Relaxed structures: I4/mmm Rb2HgO2(001) on Fd-3m CoAl2O4(100)

2 cells of Rb2HgO2(001) on 1 of CoAl2O4(100), with [110] along [011]; the film is strained by −1.3% and −1.3% in the plane and +0.8% along its normal. The learned potential PET-MAD placed the film on the substrate, for up to three pairs of terminations. DFT then relaxed up to 6 Å on each side of the interface, with the rest of the substrate held and the rest of the film rigid, and the same atoms of each slab alone.

The interface (18 Al, 9 Co, 6 Hg, 48 O and 12 Rb atoms), relaxed in r2SCAN+rVV10:
93
Lattice="5.7049 0 0 0 5.7049 0 0 0 53.76" pbc="T T F"
O 1.215 5.287 6.966
O 4.208 3.502 7.456
Al 5.591 4.462 7.545
Co 2.369 5.655 8.355
Al 4.192 2.875 9.178
O 5.655 1.711 9.265
O 0.076 4.184 9.319
O 2.759 1.579 9.387
O 2.737 4.114 9.543
Al 1.321 2.836 9.606
Co 5.692 0.146 10.386
O 4.084 2.843 11.248
Al 2.868 1.418 11.408
O 1.577 2.819 11.393
Al 2.855 4.276 11.408
O 1.582 0.011 11.516
O 4.117 0.002 11.506
Co 5.626 2.852 12.424
O 2.852 1.263 13.305
O 2.852 4.442 13.305
Al 1.426 0 13.42
Al 4.279 0 13.42
O 0 1.263 13.536
O 0 4.442 13.536
Co 2.852 2.852 14.429
O 1.263 0 15.322
O 4.442 0 15.322
Al 0 1.426 15.437
Al 0 4.279 15.437
O 1.263 2.852 15.553
O 4.442 2.852 15.553
Co 2.852 0 16.446
O 0 1.59 17.339
O 0 4.115 17.339
Al 1.426 2.852 17.454
Al 4.279 2.852 17.454
O 2.852 1.59 17.57
O 2.852 4.115 17.57
Co 0 0 18.463
O 1.59 2.852 19.356
O 4.115 2.852 19.356
Al 2.852 1.426 19.471
Al 2.852 4.279 19.471
O 1.59 0 19.587
O 4.115 0 19.587
Co 0.002 2.776 20.472
O 2.848 1.273 21.393
O 2.845 4.434 21.386
Al 1.425 0.015 21.48
Al 4.27 0.011 21.483
O 5.703 4.435 21.496
O 5.699 1.232 21.653
Co 2.824 2.848 22.6
Al 5.704 4.157 23.281
O 1.247 5.616 23.435
O 4.437 5.601 23.374
O 1.187 2.837 23.589
Al 0.01 1.378 23.682
O 4.457 2.857 23.713
Co 2.843 5.135 24.375
O 5.421 1.367 25.468
Al 4.328 2.675 25.742
O 3.265 4.041 25.733
Rb 1.513 2.623 27.368
O 4.408 2.602 27.582
Rb 4.593 5.519 27.602
O 1.729 5.552 28.217
Hg 4.301 2.663 29.584
Hg 1.561 5.535 30.138
O 4.271 2.675 31.536
O 1.425 5.514 32.105
Rb 1.449 2.668 32.326
Rb 4.302 5.521 32.326
Rb 4.301 2.668 34.677
Rb 1.448 5.52 34.677
O 1.448 2.666 35.114
O 4.301 5.518 35.114
Hg 1.448 2.666 37.098
Hg 4.3 5.518 37.098
O 1.449 2.666 39.083
O 4.301 5.518 39.083
Rb 4.302 2.668 39.517
Rb 1.449 5.521 39.517
Rb 1.448 2.668 41.868
Rb 4.301 5.52 41.868
O 4.301 2.666 42.304
O 1.448 5.518 42.304
Hg 4.303 2.669 44.273
Hg 1.45 5.522 44.273
O 4.309 2.673 46.243
O 1.456 5.525 46.243
Rb 1.454 2.673 46.771
Rb 4.306 5.526 46.771

The strained slab of I4/mmm Rb2HgO2(001) alone (6 Hg, 12 O and 12 Rb atoms), relaxed in r2SCAN+rVV10:
30
Lattice="5.7049 0 0 0 5.7049 0 0 0 33.6" pbc="T T F"
Rb 1.467 2.669 7.188
Rb 4.319 5.521 7.189
O 4.322 2.669 7.653
O 1.469 5.522 7.653
Hg 4.31 2.665 9.621
Hg 1.457 5.517 9.621
O 4.299 2.66 11.588
O 1.446 5.513 11.588
Rb 1.448 2.66 12.035
Rb 4.301 5.513 12.035
Rb 4.299 2.66 14.386
Rb 1.447 5.512 14.386
O 1.447 2.658 14.823
O 4.3 5.51 14.823
Hg 1.446 2.658 16.806
Hg 4.299 5.51 16.806
O 1.448 2.658 18.791
O 4.3 5.511 18.791
Rb 4.301 2.66 19.225
Rb 1.448 5.513 19.225
Rb 1.447 2.66 21.576
Rb 4.299 5.512 21.576
O 4.3 2.658 22.013
O 1.447 5.51 22.013
Hg 4.302 2.662 23.982
Hg 1.449 5.514 23.982
O 4.308 2.665 25.951
O 1.455 5.518 25.951
Rb 1.453 2.665 26.48
Rb 4.305 5.518 26.48
